Relaxed crystal structures

Rb2CuVO4 (F-43m), relaxed in r2SCAN:
{"group": "F-43m", "cell": {"a": 8.419}, "sites": [["Rb", "4a", 0, 0, 0], ["Rb", "4c", 0.25, 0.25, 0.25], ["Cu", "4b", 0.5, 0.5, 0.5], ["V", "4d", 0.75, 0.75, 0.75], ["O", "16e", 0.6324, 0.6324, 0.6324]]}

Rb2CuVO4 (P21/m), relaxed in r2SCAN:
{"group": "P2_1/m", "cell": {"a": 6.099, "b": 6.069, "c": 8.14, "beta": 98.85}, "sites": [["Rb", "2e", 0.5438, 0.75, 0.1678], ["Rb", "2e", 0.8053, 0.25, 0.4812], ["Cu", "2a", 0, 0, 0], ["V", "2e", 0.2537, 0.25, 0.2739], ["O", "4f", 0.0977, 0.0096, 0.22], ["O", "2e", 0.4867, 0.25, 0.1864], ["O", "2e", 0.319, 0.25, 0.4823]]}

Rb2CuVO4 (Cmc21), relaxed in r2SCAN:
{"group": "Cmc2_1", "cell": {"a": 5.85, "b": 11.901, "c": 7.943}, "sites": [["Rb", "4a", 0, 0.1019, 0.575], ["Rb", "4a", 0, 0.4396, 0.7103], ["Cu", "4a", 0, 0.2906, 0.2885], ["V", "4a", 0, 0.1889, 0.0118], ["O", "4a", 0, 0.3349, 0.0299], ["O", "4a", 0, 0.1284, 0.2125], ["O", "8b", 0.2386, 0.1418, 0.9073]]}

Rb2CuVO4 (C2/c), relaxed in r2SCAN:
{"group": "C2/c", "cell": {"a": 10.578, "b": 9.282, "c": 6.659, "beta": 96.97}, "sites": [["Rb", "8f", 0.1781, 0.6724, 0.251], ["Cu", "4a", 0, 0, 0], ["V", "4e", 0, 0.2851, 0.25], ["O", "8f", 0.0452, 0.1839, 0.0449], ["O", "8f", 0.1264, 0.3862, 0.3348]]}

Rb2CuVO4 (Pnma), relaxed in r2SCAN:
{"group": "Pnma", "cell": {"a": 8.856, "b": 6.028, "c": 11.042}, "sites": [["Rb", "4c", 0.6711, 0.25, 0.0985], ["Rb", "4c", 0.0952, 0.25, 0.7361], ["Cu", "4a", 0, 0, 0], ["V", "4c", 0.2674, 0.25, 0.0841], ["O", "8d", 0.1618, 0.0038, 0.0979], ["O", "4c", 0.3641, 0.25, 0.9517], ["O", "4c", 0.3879, 0.25, 0.2009]]}

Rb2CuVO4 (C2/m), relaxed in r2SCAN:
{"group": "C2/m", "cell": {"a": 8.96, "b": 8.595, "c": 8.09, "beta": 98.84}, "sites": [["Rb", "4i", 0.6839, 0, 0.1619], ["Rb", "4h", 0, 0.2714, 0.5], ["Cu", "4g", 0, 0.1544, 0], ["V", "4i", 0.2063, 0, 0.2731], ["O", "8j", 0.1092, 0.1731, 0.2045], ["O", "4i", 0.3781, 0, 0.2154], ["O", "4i", 0.227, 0, 0.4834]]}

Rb2CuVO4 (P21/c), relaxed in r2SCAN:
{"group": "P2_1/a", "cell": {"a": 12.498, "b": 5.614, "c": 8.411, "beta": 98.24}, "sites": [["Rb", "4e", 0.3217, 0.7626, 0.1717], ["Rb", "4e", 0.1238, 0.7299, 0.5387], ["Cu", "4e", 0.0536, 0.7822, 0.0227], ["V", "4e", 0.107, 0.1942, 0.2553], ["O", "4e", 0.1004, 0.8833, 0.2245], ["O", "4e", 0.9846, 0.3364, 0.1779], ["O", "4e", 0.2134, 0.2999, 0.1756], ["O", "4e", 0.1275, 0.232, 0.4571]]}

Rb2CuVO4 (Pnma), relaxed in r2SCAN:
{"group": "Pnma", "cell": {"a": 16.588, "b": 6.045, "c": 5.979}, "sites": [["Rb", "4c", 0.0862, 0.75, 0.5533], ["Rb", "4c", 0.2492, 0.25, 0.6091], ["Cu", "4a", 0, 0, 0], ["V", "4c", 0.1369, 0.25, 0.1186], ["O", "8d", 0.1081, 0.0092, -0.0259], ["O", "4c", 0.0999, 0.25, 0.3816], ["O", "4c", 0.2387, 0.25, 0.1259]]}

Rb2CuVO4 (Pnma), relaxed in r2SCAN:
{"group": "Pnma", "cell": {"a": 9.418, "b": 6.117, "c": 10.82}, "sites": [["Rb", "4c", 0.1043, 0.25, 0.337], ["Rb", "4c", 0.206, 0.25, 0.6778], ["Cu", "4a", 0, 0, 0], ["V", "4c", 0.2742, 0.25, 0.9914], ["O", "4c", 0.3076, 0.25, 0.1438], ["O", "4c", 0.4264, 0.25, 0.9097], ["O", "8d", 0.1815, 0.0115, 0.9499]]}

Rb2CuVO4 (C2/c), relaxed in r2SCAN:
{"group": "C2/c", "cell": {"a": 5.097, "b": 11.694, "c": 10.777, "beta": 98.1}, "sites": [["Rb", "8f", 0.9278, 0.1415, 0.4121], ["Cu", "4e", 0.5, 0.9394, 0.25], ["V", "4e", 0, 0.847, 0.25], ["O", "8f", 0.2301, 0.9365, 0.3424], ["O", "8f", 0.8627, 0.7627, 0.3496]]}

Rb2CuVO4 (P-4), relaxed in r2SCAN:
{"group": "P-4", "cell": {"a": 8.628, "c": 8.071}, "sites": [["Rb", "4h", 0.6375, 0.2788, 0.1768], ["Rb", "1b", 0, 0, 0.5], ["Rb", "1d", 0.5, 0.5, 0.5], ["Rb", "2g", 0, 0.5, 0.49], ["Cu", "4h", 0.9772, 0.271, 0.0154], ["V", "4h", 0.2316, 0.2475, 0.2671], ["O", "4h", 0.0307, 0.2557, 0.2302], ["O", "4h", 0.3115, 0.0706, 0.1983], ["O", "4h", 0.3264, 0.3965, 0.1789], ["O", "4h", 0.2608, 0.2598, 0.473]]}

Rb2CuVO4 (P21/c), relaxed in r2SCAN:
{"group": "P2_1/n", "cell": {"a": 11.217, "b": 9.604, "c": 5.546, "beta": 87.68}, "sites": [["Rb", "4e", 0.2584, 0.0823, 0.274], ["Rb", "4e", 0.646, 0.1424, 0.241], ["Cu", "4e", -0.0075, 0.9407, 0.2225], ["V", "4e", 0.9418, 0.2381, 0.2034], ["O", "4e", 0.9067, 0.083, 0.3609], ["O", "4e", 0.9299, 0.2141, 0.8905], ["O", "4e", 0.0799, 0.3009, 0.2556], ["O", "4e", 0.8354, 0.3554, 0.2803]]}
